Relaxed structures: P63/mmc La(0001) on I4/mcm Ta2Si(112)

7 cells of La(0001) on 2 of Ta2Si(112), with [5-4-10] along [1-31]; the film is strained by +1.4% and +1.3% in the plane and −1.3% along its normal. The learned potential PET-MAD placed the film on the substrate, for up to three pairs of terminations. DFT then relaxed up to 6 Å on each side of the interface, with the rest of the substrate held and the rest of the film rigid, and the same atoms of each slab alone.

The interface (La28Si24Ta48), relaxed in r2SCAN+rVV10:
100
Lattice="5.0281 8.7009 0 -5.0281 8.7009 0 0 0 35.84" pbc="T T F"
Ta -3.119 6.529 6.717
Ta 1.909 6.529 6.717
Si -1.759 4.323 6.852
Si -1.757 8.729 6.852
Si 3.271 8.729 6.852
Si -1.759 13.024 6.852
Ta 0.794 3.595 7.227
Ta -4.233 9.467 7.228
Ta 0.795 9.467 7.228
Ta 0.794 12.296 7.227
Ta -0.569 6.526 7.823
Ta -0.569 15.227 7.823
Ta -1.897 10.878 8.397
Ta 3.132 10.878 8.397
Si -0.648 4.337 9.245
Ta 1.904 5.105 9.226
Ta -3.125 7.948 9.218
Ta 1.904 7.948 9.218
Si -0.649 8.718 9.243
Si 4.379 8.718 9.243
Si -0.648 13.038 9.245
Ta 1.904 13.806 9.226
Ta 0.715 2.176 9.924
Ta 0.715 10.877 9.924
Ta -0.686 6.527 10.719
Ta -0.686 15.228 10.719
Ta -1.89 3.55 11.4
Si 0.619 4.347 11.391
Si -4.408 8.707 11.388
Si 0.62 8.707 11.388
Ta -1.889 9.499 11.402
Ta 3.139 9.499 11.402
Ta -1.89 12.251 11.4
Si 0.619 13.048 11.391
Ta -3.14 6.526 12.093
Ta 1.888 6.526 12.093
Ta 0.585 2.175 12.848
Ta 0.585 10.876 12.848
Si 1.886 4.356 13.564
Ta -0.625 5.113 13.565
Ta -0.633 7.95 13.573
Ta 4.402 7.945 13.564
Si -3.143 8.698 13.572
Si 1.875 8.694 13.576
Si 1.876 13.058 13.575
Ta -0.632 13.804 13.577
Ta -1.863 10.882 14.294
Ta 3.157 10.879 14.269
Ta -3.189 6.535 15.063
Ta 1.827 6.515 15.059
Ta 0.61 3.604 15.716
Si -1.875 4.385 15.747
Si 3.142 8.668 15.74
Ta -4.424 9.438 15.739
Si -1.878 8.705 15.759
Ta 0.603 9.441 15.777
Ta 0.599 12.327 15.77
Si -1.887 13.065 15.776
Ta -0.593 6.557 16.549
Ta -0.613 15.238 16.544
Ta 3.129 10.861 17.076
Ta -1.893 10.886 17.221
Ta -3.206 7.814 17.771
Ta 1.839 5.103 17.875
Ta 1.816 7.976 17.862
Ta 1.863 13.722 17.919
Si -0.669 4.314 17.989
Si 4.39 8.717 18.076
Si -0.668 13.113 18.15
Si -0.706 8.699 18.228
Ta 0.728 2.196 18.315
Ta 0.741 10.94 18.353
La -0.403 6.233 20.156
La 3.678 6.715 20.192
La 3.557 10.911 20.306
La -2.097 11.916 20.56
La -3.191 8.668 20.692
La 1.326 13.276 21.046
La 0.614 9.345 21.132
La 0.559 3.21 23.585
La -2.169 5.819 23.619
La -0.152 16.877 23.571
La 1.418 6.817 23.695
La -1.486 9.457 23.687
La -0.773 13.205 23.671
La 2.206 10.71 23.75
La -0.869 1.596 26.625
La -0.15 5.325 26.625
La 3.441 6.568 26.625
La -3.023 7.811 26.625
La 0.568 9.054 26.625
La -2.305 11.54 26.625
La 1.286 12.783 26.625
La -1.572 3.681 29.365
La 2.019 4.924 29.365
La -0.854 7.41 29.365
La 2.738 8.653 29.365
La -3.727 9.896 29.365
La -0.136 11.139 29.365
La 0.583 14.868 29.365

The strained slab of P63/mmc La(0001) alone (La28), relaxed in r2SCAN+rVV10:
28
Lattice="5.0281 8.7009 0 -5.0281 8.7009 0 0 0 21.6" pbc="T T F"
La -0.235 5.106 6.499
La 3.353 6.365 6.503
La -3.113 7.597 6.493
La 0.478 8.839 6.505
La 4.077 10.087 6.496
La -2.397 11.322 6.504
La 1.199 12.579 6.51
La 0.528 2.904 9.294
La -2.347 5.388 9.298
La 1.245 6.637 9.293
La -1.629 9.12 9.294
La 1.961 10.366 9.299
La -0.91 12.854 9.298
La -0.191 16.579 9.301
La -0.233 5.088 12.356
La 3.358 6.331 12.356
La -3.106 7.574 12.356
La 0.485 8.817 12.356
La 4.077 10.06 12.356
La -2.388 11.303 12.356
La 1.203 12.546 12.356
La -1.655 3.443 15.096
La 1.936 4.686 15.096
La -0.937 7.172 15.096
La 2.655 8.415 15.096
La -3.81 9.658 15.096
La -0.219 10.901 15.096
La 0.5 14.63 15.096

The interface (La28Si24Ta48), relaxed in r2SCAN+rVV10:
100
Lattice="5.0281 8.7009 0 -5.0281 8.7009 0 0 0 35.84" pbc="T T F"
Si -1.726 8.662 6.749
Si 3.303 8.662 6.749
Si -1.731 4.392 6.751
Si -1.731 13.093 6.751
Ta 0.773 3.519 7.018
Ta -4.251 9.54 7.019
Ta 0.777 9.54 7.019
Ta 0.773 12.22 7.018
Ta -0.479 6.526 7.643
Ta -0.479 15.227 7.643
Ta -1.872 10.877 8.186
Ta 3.156 10.877 8.186
Si -0.645 4.323 9.01
Ta 1.884 5.106 8.973
Ta -3.143 7.946 8.968
Ta 1.885 7.946 8.968
Si -0.644 8.732 9.01
Si 4.384 8.732 9.01
Si -0.645 13.024 9.01
Ta 1.884 13.807 8.973
Ta 0.73 2.176 9.728
Ta 0.73 10.877 9.728
Ta -0.692 6.528 10.444
Ta -0.692 15.229 10.444
Ta -1.89 3.562 11.153
Si 0.62 4.359 11.155
Si -4.406 8.694 11.154
Si 0.622 8.694 11.154
Ta -1.889 9.488 11.156
Ta 3.139 9.488 11.156
Ta -1.89 12.262 11.153
Si 0.62 13.06 11.155
Ta -3.14 6.526 11.851
Ta 1.888 6.526 11.851
Ta 0.585 2.175 12.607
Ta 0.585 10.876 12.607
Si 1.868 4.351 13.32
Ta -0.646 5.104 13.32
Ta -0.646 7.948 13.32
Ta 4.382 7.948 13.32
Si -3.16 8.701 13.32
Si 1.868 8.701 13.32
Si 1.868 13.051 13.32
Ta -0.646 13.804 13.32
Ta -1.863 10.882 14.05
Ta 3.165 10.873 14.072
Ta -3.194 6.528 14.805
Ta 1.821 6.525 14.807
Ta 0.583 3.622 15.487
Si -1.913 4.38 15.535
Si -1.898 8.679 15.509
Si 3.114 8.655 15.538
Ta -4.453 9.444 15.485
Ta 0.598 9.434 15.511
Ta 0.585 12.305 15.511
Si -1.917 13.085 15.529
Ta -0.588 6.536 16.249
Ta -0.596 15.197 16.246
Ta -1.94 10.889 16.882
Ta 3.114 10.859 16.933
Ta 1.81 5.057 17.741
Ta -3.18 8.005 17.656
Si 4.37 8.705 17.744
Ta 1.83 13.812 17.718
Si -0.683 4.307 17.776
Ta 1.822 7.959 17.767
Si -0.682 8.778 17.842
Si -0.662 12.971 17.842
Ta 0.72 2.156 18.127
Ta 0.757 10.862 18.176
Ta -0.904 6.531 19.013
Ta -0.85 15.208 18.995
La -2.111 11.405 20.159
La 3.392 9.842 20.29
La -3.601 7.848 20.683
La 0.989 12.927 20.747
La -0.373 4.245 20.804
La 0.258 9.073 20.837
La 2.068 6.396 20.942
La -1.487 7.019 23.235
La -0.306 14.73 23.386
La 0.554 1.135 23.51
La -0.997 10.965 23.582
La 2.667 12.03 23.677
La 1.253 4.57 23.84
La 2.03 8.476 23.798
La -0.795 4.964 26.584
La 2.796 6.207 26.584
La -3.669 7.45 26.584
La -0.077 8.693 26.584
La 3.514 9.936 26.584
La -2.95 11.179 26.584
La 0.641 12.422 26.584
La -0.081 2.911 29.324
La -2.954 5.397 29.324
La 0.638 6.64 29.324
La 4.229 7.883 29.324
La -2.236 9.126 29.324
La 1.356 10.369 29.324
La -1.517 12.855 29.324

The interface (La28Si24Ta48), relaxed in r2SCAN+rVV10:
100
Lattice="5.0281 8.7009 0 -5.0281 8.7009 0 0 0 36" pbc="T T F"
Ta -1.964 10.882 6.54
Ta 3.065 10.882 6.54
Ta -3.292 6.527 7.383
Ta 1.736 6.528 7.383
Si -1.799 4.441 7.569
Si -1.8 8.615 7.558
Si 3.228 8.615 7.558
Si -1.799 13.142 7.569
Ta 0.725 3.577 7.76
Ta -4.307 9.48 7.77
Ta 0.721 9.48 7.77
Ta 0.725 12.278 7.76
Ta -0.607 6.53 8.561
Ta -0.607 15.231 8.561
Ta -1.942 10.879 9.184
Ta 3.086 10.879 9.184
Si -0.63 4.324 9.902
Ta 1.909 5.104 9.913
Ta -3.12 7.946 9.908
Ta 1.908 7.946 9.908
Si -0.634 8.73 9.905
Si 4.394 8.73 9.905
Si -0.631 13.025 9.902
Ta 1.909 13.805 9.913
Ta 0.688 2.175 10.588
Ta 0.688 10.876 10.588
Ta -0.7 6.526 11.414
Ta -0.701 15.227 11.414
Ta -1.91 3.597 12.077
Si 0.604 4.351 12.077
Si -4.424 8.701 12.077
Si 0.604 8.701 12.077
Ta -1.91 9.454 12.077
Ta 3.118 9.454 12.077
Ta -1.91 12.298 12.077
Si 0.604 13.051 12.077
Ta -3.14 6.526 12.79
Ta 1.888 6.526 12.79
Ta 0.585 2.175 13.545
Ta 0.585 10.876 13.545
Ta -0.645 7.934 14.248
Si 1.862 4.359 14.267
Ta -0.652 5.102 14.282
Ta 4.379 7.946 14.283
Si -3.166 8.7 14.263
Si 1.87 8.698 14.264
Si 1.866 13.046 14.276
Ta -0.642 13.817 14.255
Ta -1.868 10.885 14.96
Ta 3.161 10.87 14.981
Ta -3.208 6.52 15.736
Ta 1.81 6.533 15.739
Si -1.869 8.682 16.402
Ta 0.627 9.471 16.419
Si -1.865 13.096 16.413
Ta 0.646 3.596 16.465
Si -1.876 4.316 16.466
Si 3.14 8.717 16.466
Ta -4.396 9.456 16.453
Ta 0.622 12.3 16.463
Ta -0.648 6.494 17.2
Ta -0.624 15.261 17.198
Ta -1.986 10.898 17.734
Ta 2.959 10.862 17.945
Ta 1.808 5.23 18.442
Ta -3.172 7.853 18.458
Ta 1.837 7.899 18.532
Ta 1.863 13.842 18.517
Si -0.663 8.736 18.586
Si 4.384 8.732 18.731
Si -0.712 13.11 18.687
Si -0.634 4.276 18.765
La 1.053 2.025 20.121
La 0.244 10.911 20.269
La -0.802 6.753 20.689
La 0.09 15.188 20.788
La -2.088 3.66 21.399
La 2.742 8.969 21.363
La 2.214 5.095 21.487
La -2.805 8.247 23.629
La -0.457 1.991 23.892
La -1.917 11.766 23.943
La 3.75 6.931 24.041
La 0.776 9.473 24.018
La 1.417 13.224 24.028
La 0.081 5.754 24.102
La -1.37 4.179 26.947
La 2.222 5.422 26.947
La -0.652 7.908 26.947
La 2.94 9.151 26.947
La -3.525 10.394 26.947
La 0.067 11.637 26.947
La 0.785 15.366 26.947
La 0.8 3.777 29.687
La -2.074 6.263 29.687
La 1.518 7.506 29.687
La -4.947 8.749 29.687
La -1.355 9.992 29.687
La 2.236 11.235 29.687
La -0.637 13.721 29.687
